Relaxed structures: Fm-3m ZrO2(110) on Pm-3m KZnF3(110)

4 cells of ZrO2(110) on 3 of KZnF3(110), with [1-10] along [1-11]; the film is strained by −2.8% and −2.8% in the plane and +2.4% along its normal. The learned potential PET-MAD placed the film on the substrate, for up to three pairs of terminations. DFT then relaxed up to 6 Å on each side of the interface, with the rest of the substrate held and the rest of the film rigid, and the same atoms of each slab alone.

The interface (63 F, 21 K, 88 O, 21 Zn and 44 Zr atoms), relaxed in r2SCAN+rVV10:
237
Lattice="4.0344 5.7055 0 -8.0688 5.7055 0 0 0 53.76" pbc="T T F"
F -6.051 4.292 7.091
F -2.017 4.292 7.091
F 2.018 4.292 7.091
F -0.003 2.564 8.249
K -4.035 5.515 8.167
K -0.001 5.515 8.167
F -4.037 8.27 8.249
F -0.003 8.27 8.249
K -4.035 11.221 8.167
Zn -2.019 2.871 8.307
Zn 2.015 2.871 8.307
Zn -2.019 8.576 8.307
F -6.052 6.984 9.501
F -2.017 6.984 9.501
F 2.017 6.984 9.501
F -2.02 4.135 9.849
F 2.014 4.135 9.849
F -2.02 9.84 9.849
F 0 0.022 11.097
K 0 2.811 11.123
Zn -6.052 5.703 11.092
F -4.034 5.727 11.097
Zn -2.018 5.703 11.092
F 0 5.727 11.097
Zn 2.017 5.703 11.092
K -4.035 8.517 11.123
K 0 8.517 11.123
F -2.017 1.426 12.527
F -6.052 4.279 12.527
F -2.017 4.279 12.527
F 2.017 4.279 12.527
F -6.052 7.132 12.527
F -2.017 7.132 12.527
K 0 0 13.954
F -4.034 2.853 13.954
Zn -2.017 2.853 13.954
F 0 2.853 13.954
Zn 2.017 2.853 13.954
K -4.034 5.705 13.954
K 0 5.706 13.954
F -4.034 8.558 13.954
Zn -2.017 8.558 13.954
F -2.017 1.426 15.38
F -6.052 4.279 15.38
F -2.017 4.279 15.38
F 2.017 4.279 15.38
F -6.052 7.132 15.38
F -2.017 7.132 15.38
F 0 0 16.807
K -4.034 2.853 16.807
K 0 2.853 16.807
Zn -6.052 5.705 16.807
F -4.034 5.705 16.807
Zn -2.017 5.706 16.807
F 0 5.706 16.807
Zn 2.017 5.706 16.807
K -4.034 8.558 16.807
F -2.017 1.426 18.233
F -6.052 4.279 18.233
F -2.017 4.279 18.233
F 2.017 4.279 18.233
F -6.052 7.132 18.233
F -2.017 7.132 18.233
K 0 0 19.659
F -4.034 2.853 19.659
Zn -2.017 2.853 19.659
F 0 2.853 19.659
Zn 2.017 2.853 19.659
K -4.034 5.705 19.659
K 0 5.706 19.659
F -4.034 8.558 19.659
Zn -2.017 8.558 19.659
F -2.017 1.426 21.086
F -6.052 4.279 21.086
F -2.017 4.279 21.086
F 2.017 4.279 21.086
F -6.052 7.132 21.086
F -2.017 7.132 21.086
K 0.041 2.882 22.502
F -4.045 5.643 22.467
F 0.023 5.649 22.478
Zn -6.018 5.726 22.525
Zn -2.04 5.655 22.51
Zn 2.005 5.71 22.53
K -4.034 8.562 22.489
K -0.068 8.552 22.517
F -4.043 11.368 22.512
F -6.002 7.255 23.719
F -2.08 4.063 23.825
F -1.98 7.126 23.779
F 2.013 4.339 24.037
F 1.845 7.127 24.117
F -5.85 4.469 24.324
K 0.122 0.41 25.053
K -0.216 5.706 25.128
K -3.915 6.518 25.248
F -0.083 3.069 25.4
Zn -2.063 2.829 25.532
Zn 1.821 3.507 25.843
F -4.03 9.111 25.966
F -2.481 4.736 26.21
F -0.974 7.928 26.222
Zn -2.01 9.536 26.157
F -6.053 7.274 26.28
F 2.432 5.286 26.599
O -2.545 2.399 27.363
O -6.607 5.028 27.492
O 1.547 3.457 27.956
O -0.315 5.199 28.102
O -2.341 6.567 28.12
Zr -0.302 7.327 28.248
Zr -4.418 10.086 28.185
Zr -2.364 4.432 28.275
Zr -6.363 7.121 28.345
O -0.262 0.843 28.423
O -4.378 3.78 28.393
O -4.406 8.018 28.39
Zr 0.676 4.371 29.673
O -1.347 3.451 29.819
Zr -3.278 7.247 29.841
O 0.893 6.665 29.876
O 2.676 4.862 30.02
O -5.384 6.288 29.959
O -3.149 9.529 29.977
O -1.258 7.789 30.125
Zr -1.099 1.371 30.174
O 0.903 2.315 30.184
Zr -5.145 4.235 30.244
O -3.124 5.147 30.171
O -0.034 4.904 31.697
O -0.09 0.629 31.838
O -4.073 7.751 31.786
O -4.099 3.507 31.892
Zr -2.103 4.303 31.933
Zr -0.118 7.072 31.925
Zr -6.153 7.158 31.934
Zr -4.164 9.915 31.922
O -2.057 2.098 31.974
O -6.101 4.947 32.023
O 2.01 3.497 32.126
O -2.028 6.356 32.097
Zr -1.112 1.407 33.769
O 0.92 2.111 33.769
O -1.126 3.556 33.769
Zr -5.146 4.26 33.769
Zr 0.905 4.26 33.769
O -3.115 4.963 33.769
O 2.937 4.963 33.769
O -5.16 6.409 33.769
O 0.891 6.409 33.769
Zr -3.129 7.112 33.769
O -1.098 7.816 33.769
O -3.143 9.262 33.769
O -0.117 0.704 35.608
O -2.106 2.111 35.609
O -4.152 3.556 35.608
O 1.9 3.556 35.608
Zr -2.12 4.26 35.608
O -6.141 4.963 35.609
O -0.089 4.963 35.609
O -2.134 6.409 35.608
Zr -6.155 7.112 35.608
Zr -0.103 7.112 35.608
O -4.123 7.816 35.609
Zr -4.138 9.965 35.608
Zr -1.112 1.407 37.447
O 0.92 2.111 37.448
O -1.126 3.556 37.447
Zr -5.146 4.26 37.447
Zr 0.905 4.26 37.447
O -3.115 4.963 37.448
O 2.937 4.963 37.448
O -5.16 6.409 37.447
O 0.891 6.409 37.447
Zr -3.129 7.112 37.447
O -1.098 7.816 37.448
O -3.143 9.262 37.447
O -0.117 0.704 39.287
O -2.106 2.111 39.287
O -4.152 3.556 39.287
O 1.9 3.556 39.287
Zr -2.12 4.26 39.287
O -6.141 4.963 39.287
O -0.089 4.963 39.287
O -2.134 6.409 39.287
Zr -6.155 7.112 39.287
Zr -0.103 7.112 39.287
O -4.123 7.816 39.287
Zr -4.138 9.965 39.287
Zr -1.112 1.407 41.126
O 0.92 2.111 41.127
O -1.126 3.556 41.126
Zr -5.146 4.26 41.126
Zr 0.905 4.26 41.126
O -3.115 4.963 41.127
O 2.937 4.963 41.127
O -5.16 6.409 41.126
O 0.891 6.409 41.126
Zr -3.129 7.112 41.126
O -1.098 7.816 41.127
O -3.143 9.262 41.126
Zr -2.119 4.258 42.889
Zr -6.153 7.111 42.889
Zr -0.101 7.111 42.889
Zr -4.136 9.963 42.889
O -0.106 0.697 42.955
O -2.099 2.106 42.958
O -4.14 3.549 42.955
O 1.911 3.549 42.955
O -6.133 4.959 42.958
O -0.082 4.959 42.958
O -2.123 6.402 42.955
O -4.116 7.811 42.958
O 0.906 2.12 44.79
O -1.129 3.56 44.785
O -3.128 4.973 44.79
O 2.924 4.973 44.79
O -5.164 6.413 44.785
O 0.888 6.413 44.785
O -1.111 7.826 44.79
O -3.147 9.265 44.785
Zr -1.116 1.41 44.959
Zr -5.15 4.263 44.959
Zr 0.901 4.263 44.959
Zr -3.133 7.115 44.959
Zr -2.125 4.261 46.415
Zr -6.159 7.114 46.415
Zr -0.108 7.114 46.415
Zr -4.142 9.966 46.415
O -0.085 0.68 46.681
O -2.135 2.128 46.674
O -4.119 3.533 46.681
O 1.932 3.533 46.681
O -6.169 4.981 46.674
O -0.117 4.981 46.674
O -2.102 6.386 46.681
O -4.152 7.834 46.674

The strained slab of Fm-3m ZrO2(110) alone (88 O and 44 Zr atoms), relaxed in r2SCAN+rVV10:
132
Lattice="4.0344 5.7055 0 -8.0688 5.7055 0 0 0 33.6" pbc="T T F"
O -1.628 6.049 7.226
O -5.662 8.902 7.224
O -1.934 1.986 7.7
O -5.968 4.84 7.7
O 0.146 0.516 7.864
O -3.888 3.369 7.864
Zr -1.89 4.181 8.007
Zr 0.046 6.919 8.007
Zr -5.924 7.034 8.007
Zr -3.989 9.772 8.007
O 0.214 4.747 8.081
O -3.82 7.599 8.081
Zr -0.939 1.283 9.37
Zr -4.973 4.136 9.37
O 1.141 2.181 9.6
O 2.942 4.728 9.6
O -2.893 5.034 9.6
O -1.092 7.581 9.6
O -1.107 3.357 9.821
O -5.141 6.21 9.822
O 1.085 6.455 9.822
O -2.95 9.308 9.821
Zr 0.883 4.274 9.903
Zr -3.151 7.126 9.903
O -0.204 0.763 11.43
O -4.239 3.616 11.43
Zr -2.157 4.217 11.627
O -0.155 5.008 11.56
Zr -6.191 7.07 11.627
Zr -0.077 7.159 11.627
O -4.189 7.861 11.56
Zr -4.111 10.011 11.627
O 1.861 3.583 11.684
O -2.174 6.436 11.684
O -2.224 2.192 11.812
O -6.259 5.045 11.812
Zr -1.114 1.407 13.456
O 0.917 2.111 13.456
O -1.128 3.557 13.456
Zr -5.149 4.26 13.456
Zr 0.903 4.26 13.456
O -3.118 4.964 13.456
O 2.934 4.964 13.456
O -5.163 6.409 13.456
O 0.889 6.409 13.456
Zr -3.132 7.112 13.456
O -1.1 7.816 13.456
O -3.146 9.262 13.456
O -0.12 0.704 15.295
O -2.109 2.111 15.295
O -4.154 3.556 15.295
O 1.897 3.557 15.295
Zr -2.123 4.26 15.295
O -6.143 4.964 15.295
O -0.092 4.964 15.295
O -2.137 6.409 15.295
Zr -6.157 7.112 15.295
Zr -0.106 7.112 15.295
O -4.126 7.816 15.295
Zr -4.14 9.965 15.295
Zr -1.114 1.407 17.134
O 0.917 2.111 17.135
O -1.128 3.557 17.134
Zr -5.149 4.26 17.134
Zr 0.903 4.26 17.134
O -3.118 4.964 17.135
O 2.934 4.964 17.135
O -5.163 6.409 17.134
O 0.889 6.409 17.134
Zr -3.132 7.112 17.134
O -1.1 7.816 17.135
O -3.146 9.262 17.134
O -0.12 0.704 18.974
O -2.109 2.111 18.974
O -4.154 3.556 18.974
O 1.897 3.557 18.974
Zr -2.123 4.26 18.974
O -6.143 4.964 18.974
O -0.092 4.964 18.974
O -2.137 6.409 18.974
Zr -6.157 7.112 18.974
Zr -0.106 7.112 18.974
O -4.126 7.816 18.974
Zr -4.14 9.965 18.974
Zr -1.114 1.407 20.813
O 0.917 2.111 20.814
O -1.128 3.557 20.813
Zr -5.149 4.26 20.813
Zr 0.903 4.26 20.813
O -3.118 4.964 20.814
O 2.934 4.964 20.814
O -5.163 6.409 20.813
O 0.889 6.409 20.813
Zr -3.132 7.112 20.813
O -1.1 7.816 20.814
O -3.146 9.262 20.813
O -0.109 0.697 22.642
O -2.101 2.106 22.644
O -4.143 3.549 22.642
O 1.909 3.549 22.642
Zr -2.121 4.258 22.576
O -6.136 4.959 22.644
O -0.084 4.959 22.644
O -2.126 6.402 22.642
Zr -6.156 7.111 22.576
Zr -0.104 7.111 22.576
O -4.119 7.812 22.644
Zr -4.139 9.964 22.576
O 0.904 2.12 24.476
O -1.132 3.56 24.472
O -3.131 4.973 24.476
O 2.921 4.973 24.476
O -5.166 6.413 24.472
O 0.885 6.413 24.472
O -1.113 7.826 24.476
O -3.149 9.266 24.472
Zr -1.119 1.41 24.645
Zr -5.153 4.263 24.645
Zr 0.899 4.263 24.645
Zr -3.136 7.115 24.645
Zr -2.127 4.261 26.102
Zr -6.162 7.114 26.102
Zr -0.11 7.114 26.102
Zr -4.145 9.966 26.102
O -0.087 0.68 26.367
O -2.137 2.128 26.361
O -4.122 3.533 26.367
O 1.93 3.533 26.367
O -6.172 4.981 26.361
O -0.12 4.981 26.361
O -2.105 6.386 26.367
O -4.155 7.834 26.361
